Relaxed structures: Fm-3m LiF(100) on I4/mmm BaO2(001)

9 cells of LiF(100) on 5 of BaO2(001), with [01-1] along [120]; the film is strained by +0.7% and +0.7% in the plane and −0.2% along its normal. The learned potential PET-MAD placed the film on the substrate, for up to three pairs of terminations. DFT then relaxed up to 6 Å on each side of the interface, with the rest of the substrate held and the rest of the film rigid, and the same atoms of each slab alone.

The interface (30 Ba, 81 F, 81 Li and 60 O atoms), relaxed in r2SCAN+rVV10:
252
Lattice="3.7904 7.5807 0 -7.5807 3.7904 0 0 0 50.4" pbc="T T F"
O -3.794 3.781 6.83
O -0.004 3.781 6.83
O -3.794 7.572 6.83
O -0.004 7.572 6.83
O 3.787 7.572 6.83
Ba -1.901 1.881 7.589
Ba -5.691 5.672 7.589
Ba -1.901 5.672 7.589
Ba 1.89 5.672 7.589
Ba -1.901 9.462 7.589
O -3.797 3.783 8.324
O -0.006 3.783 8.324
O -3.797 7.573 8.324
O -0.006 7.573 8.324
O 3.784 7.573 8.324
O -1.898 1.896 10.227
O -5.688 5.687 10.227
O -1.898 5.687 10.227
O 1.892 5.687 10.227
O -1.898 9.477 10.227
Ba -3.794 3.784 10.969
Ba -0.003 3.784 10.969
Ba -3.794 7.574 10.969
Ba -0.003 7.574 10.969
Ba 3.787 7.574 10.969
O -1.895 1.895 11.706
O -5.686 5.686 11.706
O -1.895 5.686 11.706
O 1.895 5.686 11.706
O -1.895 9.476 11.706
O 0 0 13.622
O -3.79 3.79 13.622
O 0 3.79 13.622
O -3.79 7.581 13.622
O 0 7.581 13.622
Ba -1.895 1.895 14.367
Ba -5.686 5.686 14.367
Ba -1.895 5.686 14.367
Ba 1.895 5.686 14.367
Ba -1.895 9.476 14.367
O 0 0 15.112
O -3.79 3.79 15.112
O 0 3.79 15.112
O -3.79 7.581 15.112
O 0 7.581 15.112
O -1.895 1.895 17.029
O -5.686 5.686 17.029
O -1.895 5.686 17.029
O 1.895 5.686 17.029
O -1.895 9.476 17.029
Ba 0 0 17.774
Ba -3.79 3.79 17.774
Ba 0 3.79 17.774
Ba -3.79 7.581 17.774
Ba 0 7.581 17.774
O -1.895 1.895 18.519
O -5.686 5.686 18.519
O -1.895 5.686 18.519
O 1.895 5.686 18.519
O -1.895 9.476 18.519
O 0 0 20.435
O -3.79 3.79 20.435
O 0 3.79 20.435
O -3.79 7.581 20.435
O 0 7.581 20.435
Ba -1.894 1.893 21.177
Ba -5.684 5.684 21.178
Ba -1.895 5.683 21.177
Ba 1.894 5.684 21.177
Ba -1.895 9.474 21.171
O -7.574 3.791 21.917
O -3.79 3.786 21.917
O 0.001 3.791 21.917
O -3.789 7.588 21.917
O -0.005 7.582 21.917
O -1.854 1.861 23.835
O -1.93 5.647 23.837
O -5.644 5.731 23.836
O 1.854 5.728 23.838
O -1.896 9.48 23.823
Ba -3.809 3.801 24.567
Ba 0 3.791 24.572
Ba -3.769 7.572 24.57
Ba 0.011 7.602 24.569
Ba -3.799 11.352 24.568
O -1.897 1.913 25.322
O -5.699 5.684 25.323
O -1.879 5.692 25.323
O 1.901 5.673 25.323
O -1.893 9.479 25.315
Li -1.284 1.326 27.593
F -4.366 4.357 27.572
Li -2.432 5.091 27.581
Li 1.33 6.235 27.574
Li -5.104 6.265 27.585
F -3.165 7 27.581
F 3.241 6.973 27.575
F 0.598 8.173 27.578
F 0.611 1.896 27.723
F -1.859 3.195 27.721
F 1.912 4.369 27.717
F -0.562 5.667 27.715
Li -3.782 2.479 27.783
Li -6.252 3.762 27.782
Li -1.281 7.59 27.787
Li -3.743 8.879 27.786
Li 0.025 3.78 27.894
F -1.869 9.468 27.851
F -1.261 1.248 29.658
Li 0.646 1.873 29.679
F -3.752 2.516 29.697
Li -1.884 3.161 29.679
F -6.288 3.796 29.697
F 0.025 3.783 29.74
Li -4.371 4.429 29.663
Li 1.932 4.405 29.677
F -2.509 5.068 29.657
Li -0.597 5.689 29.679
F -5.022 6.287 29.658
F 1.31 6.315 29.657
Li -3.162 6.926 29.663
Li 3.167 6.967 29.664
F -1.242 7.559 29.698
Li 0.669 8.176 29.662
F -3.779 8.841 29.698
Li -1.87 9.468 29.733
Li -1.246 1.256 31.664
F 0.654 1.884 31.669
Li -3.76 2.518 31.673
F -1.873 3.153 31.669
Li -6.293 3.789 31.673
Li 0.024 3.782 31.681
F -4.393 4.415 31.664
F 1.923 4.412 31.669
Li -2.503 5.051 31.663
F -0.605 5.681 31.669
Li -5.031 6.304 31.664
Li 1.292 6.308 31.663
F -3.138 6.941 31.664
F 3.183 6.946 31.664
Li -1.241 7.566 31.673
F 0.657 8.2 31.664
Li -3.773 8.837 31.673
F -1.87 9.468 31.676
F -1.239 1.256 33.651
Li 0.656 1.888 33.651
F -3.766 2.519 33.651
Li -1.871 3.151 33.651
F -6.293 3.783 33.651
F 0.024 3.783 33.651
Li -4.398 4.414 33.651
Li 1.92 4.414 33.651
F -2.502 5.046 33.651
Li -0.607 5.678 33.651
F -5.029 6.31 33.651
F 1.288 6.31 33.651
Li -3.134 6.941 33.651
Li 3.183 6.941 33.651
F -1.239 7.573 33.651
Li 0.656 8.205 33.651
F -3.766 8.836 33.651
Li -1.871 9.468 33.651
Li -1.239 1.256 35.63
F 0.656 1.888 35.63
Li -3.766 2.519 35.63
F -1.871 3.151 35.63
Li -6.293 3.783 35.63
Li 0.024 3.783 35.63
F -4.398 4.414 35.63
F 1.92 4.414 35.63
Li -2.502 5.046 35.63
F -0.607 5.678 35.63
Li -5.029 6.31 35.63
Li 1.288 6.31 35.63
F -3.134 6.941 35.63
F 3.183 6.941 35.63
Li -1.239 7.573 35.63
F 0.656 8.205 35.63
Li -3.766 8.836 35.63
F -1.871 9.468 35.63
F -1.239 1.256 37.608
Li 0.656 1.888 37.608
F -3.766 2.519 37.608
Li -1.871 3.151 37.608
F -6.293 3.783 37.608
F 0.024 3.783 37.608
Li -4.398 4.414 37.608
Li 1.92 4.414 37.608
F -2.502 5.046 37.608
Li -0.607 5.678 37.608
F -5.029 6.31 37.608
F 1.288 6.31 37.608
Li -3.134 6.941 37.608
Li 3.183 6.941 37.608
F -1.239 7.573 37.608
Li 0.656 8.205 37.608
F -3.766 8.836 37.608
Li -1.871 9.468 37.608
Li -1.239 1.256 39.586
F 0.656 1.888 39.586
Li -3.766 2.519 39.586
F -1.871 3.151 39.586
Li -6.293 3.783 39.586
Li 0.024 3.783 39.586
F -4.398 4.414 39.586
F 1.92 4.414 39.586
Li -2.502 5.046 39.586
F -0.607 5.678 39.586
Li -5.029 6.31 39.586
Li 1.288 6.31 39.586
F -3.134 6.941 39.586
F 3.183 6.941 39.586
Li -1.239 7.573 39.586
F 0.656 8.205 39.586
Li -3.766 8.836 39.586
F -1.871 9.468 39.586
F -1.237 1.256 41.566
Li 0.661 1.89 41.578
F -3.764 2.519 41.566
Li -1.866 3.153 41.578
F -6.291 3.783 41.566
F 0.027 3.783 41.566
Li -4.393 4.417 41.578
Li 1.925 4.417 41.578
F -2.5 5.046 41.566
Li -0.602 5.68 41.578
F -5.027 6.31 41.566
F 1.29 6.31 41.566
Li -3.129 6.943 41.578
Li 3.188 6.944 41.578
F -1.237 7.573 41.566
Li 0.661 8.207 41.578
F -3.764 8.836 41.566
Li -1.866 9.47 41.578
Li -1.237 1.256 43.504
Li -3.764 2.519 43.504
Li -6.291 3.782 43.504
Li 0.026 3.783 43.504
Li -2.501 5.046 43.504
Li -5.027 6.309 43.504
Li 1.29 6.309 43.504
Li -1.237 7.573 43.504
Li -3.764 8.836 43.504
F 0.66 1.888 43.584
F -1.867 3.152 43.584
F -4.394 4.415 43.584
F 1.923 4.415 43.584
F -0.603 5.679 43.584
F -3.13 6.942 43.584
F 3.187 6.942 43.584
F 0.66 8.206 43.584
F -1.867 9.469 43.584

The strained slab of Fm-3m LiF(100) alone (81 F and 81 Li atoms), relaxed in r2SCAN+rVV10:
162
Lattice="3.7904 7.5807 0 -7.5807 3.7904 0 0 0 30.24" pbc="T T F"
Li -1.239 1.255 7.238
F 0.658 1.888 7.179
Li -3.765 2.519 7.238
F -1.869 3.151 7.179
Li -6.292 3.781 7.238
Li 0.026 3.781 7.239
F -4.396 4.415 7.179
F 1.921 4.415 7.179
Li -2.501 5.046 7.238
F -0.606 5.678 7.179
Li -5.029 6.308 7.238
Li 1.29 6.308 7.238
F -3.132 6.941 7.179
F 3.185 6.941 7.179
Li -1.238 7.572 7.238
F 0.658 8.205 7.179
Li -3.764 8.836 7.238
F -1.869 9.468 7.179
F -1.238 1.256 9.182
Li 0.656 1.886 9.17
F -3.764 2.519 9.183
Li -1.871 3.151 9.17
F -6.291 3.783 9.183
F 0.026 3.783 9.183
Li -4.397 4.415 9.171
Li 1.921 4.414 9.17
F -2.501 5.046 9.182
Li -0.607 5.678 9.171
F -5.027 6.31 9.182
F 1.29 6.31 9.182
Li -3.135 6.94 9.17
Li 3.183 6.942 9.171
F -1.237 7.573 9.183
Li 0.657 8.203 9.171
F -3.764 8.837 9.183
Li -1.87 9.467 9.171
Li -1.24 1.256 11.162
F 0.657 1.888 11.162
Li -3.767 2.519 11.162
F -1.87 3.151 11.162
Li -6.293 3.783 11.162
Li 0.023 3.782 11.161
F -4.397 4.415 11.162
F 1.921 4.415 11.162
Li -2.503 5.046 11.163
F -0.607 5.678 11.162
Li -5.031 6.31 11.162
Li 1.288 6.309 11.163
F -3.133 6.942 11.162
F 3.184 6.942 11.162
Li -1.24 7.573 11.162
F 0.657 8.205 11.162
Li -3.766 8.836 11.162
F -1.87 9.469 11.162
F -1.239 1.256 13.144
Li 0.656 1.888 13.144
F -3.766 2.52 13.144
Li -1.871 3.152 13.144
F -6.293 3.783 13.144
F 0.024 3.783 13.144
Li -4.398 4.415 13.144
Li 1.919 4.415 13.144
F -2.503 5.047 13.144
Li -0.608 5.678 13.144
F -5.03 6.31 13.144
F 1.288 6.31 13.144
Li -3.135 6.942 13.144
Li 3.183 6.942 13.144
F -1.239 7.574 13.144
Li 0.656 8.205 13.144
F -3.766 8.837 13.144
Li -1.871 9.469 13.144
Li -1.239 1.256 15.122
F 0.656 1.888 15.122
Li -3.766 2.52 15.122
F -1.871 3.152 15.122
Li -6.293 3.783 15.122
Li 0.024 3.783 15.122
F -4.398 4.415 15.122
F 1.919 4.415 15.122
Li -2.503 5.047 15.122
F -0.608 5.678 15.122
Li -5.03 6.31 15.122
Li 1.288 6.31 15.122
F -3.135 6.942 15.122
F 3.183 6.942 15.122
Li -1.239 7.574 15.122
F 0.656 8.205 15.122
Li -3.766 8.837 15.122
F -1.871 9.469 15.122
F -1.239 1.256 17.101
Li 0.656 1.888 17.101
F -3.766 2.52 17.101
Li -1.871 3.152 17.101
F -6.293 3.783 17.101
F 0.024 3.783 17.101
Li -4.398 4.415 17.101
Li 1.919 4.415 17.101
F -2.503 5.047 17.101
Li -0.608 5.678 17.101
F -5.03 6.31 17.101
F 1.288 6.31 17.101
Li -3.135 6.942 17.101
Li 3.183 6.942 17.101
F -1.239 7.574 17.101
Li 0.656 8.205 17.101
F -3.766 8.837 17.101
Li -1.871 9.469 17.101
Li -1.239 1.256 19.079
F 0.656 1.888 19.079
Li -3.766 2.52 19.079
F -1.871 3.152 19.079
Li -6.293 3.783 19.079
Li 0.024 3.783 19.079
F -4.398 4.415 19.079
F 1.919 4.415 19.079
Li -2.503 5.047 19.079
F -0.608 5.678 19.079
Li -5.03 6.31 19.079
Li 1.288 6.31 19.079
F -3.135 6.942 19.079
F 3.183 6.942 19.079
Li -1.239 7.574 19.079
F 0.656 8.205 19.079
Li -3.766 8.837 19.079
F -1.871 9.469 19.079
F -1.237 1.256 21.059
Li 0.661 1.89 21.07
F -3.764 2.52 21.059
Li -1.866 3.154 21.07
F -6.291 3.783 21.059
F 0.026 3.783 21.059
Li -4.393 4.417 21.07
Li 1.924 4.417 21.07
F -2.501 5.047 21.059
Li -0.603 5.681 21.07
F -5.028 6.31 21.059
F 1.29 6.31 21.059
Li -3.129 6.944 21.07
Li 3.188 6.944 21.07
F -1.237 7.574 21.059
Li 0.661 8.208 21.07
F -3.764 8.837 21.059
Li -1.866 9.471 21.07
Li -1.238 1.256 22.996
Li -3.764 2.52 22.996
Li -6.291 3.783 22.996
Li 0.026 3.783 22.996
Li -2.501 5.047 22.996
Li -5.028 6.31 22.996
Li 1.289 6.31 22.996
Li -1.238 7.574 22.996
Li -3.764 8.837 22.996
F 0.66 1.889 23.077
F -1.867 3.152 23.077
F -4.394 4.416 23.077
F 1.923 4.416 23.077
F -0.604 5.679 23.077
F -3.131 6.943 23.077
F 3.187 6.943 23.077
F 0.66 8.206 23.077
F -1.867 9.47 23.077
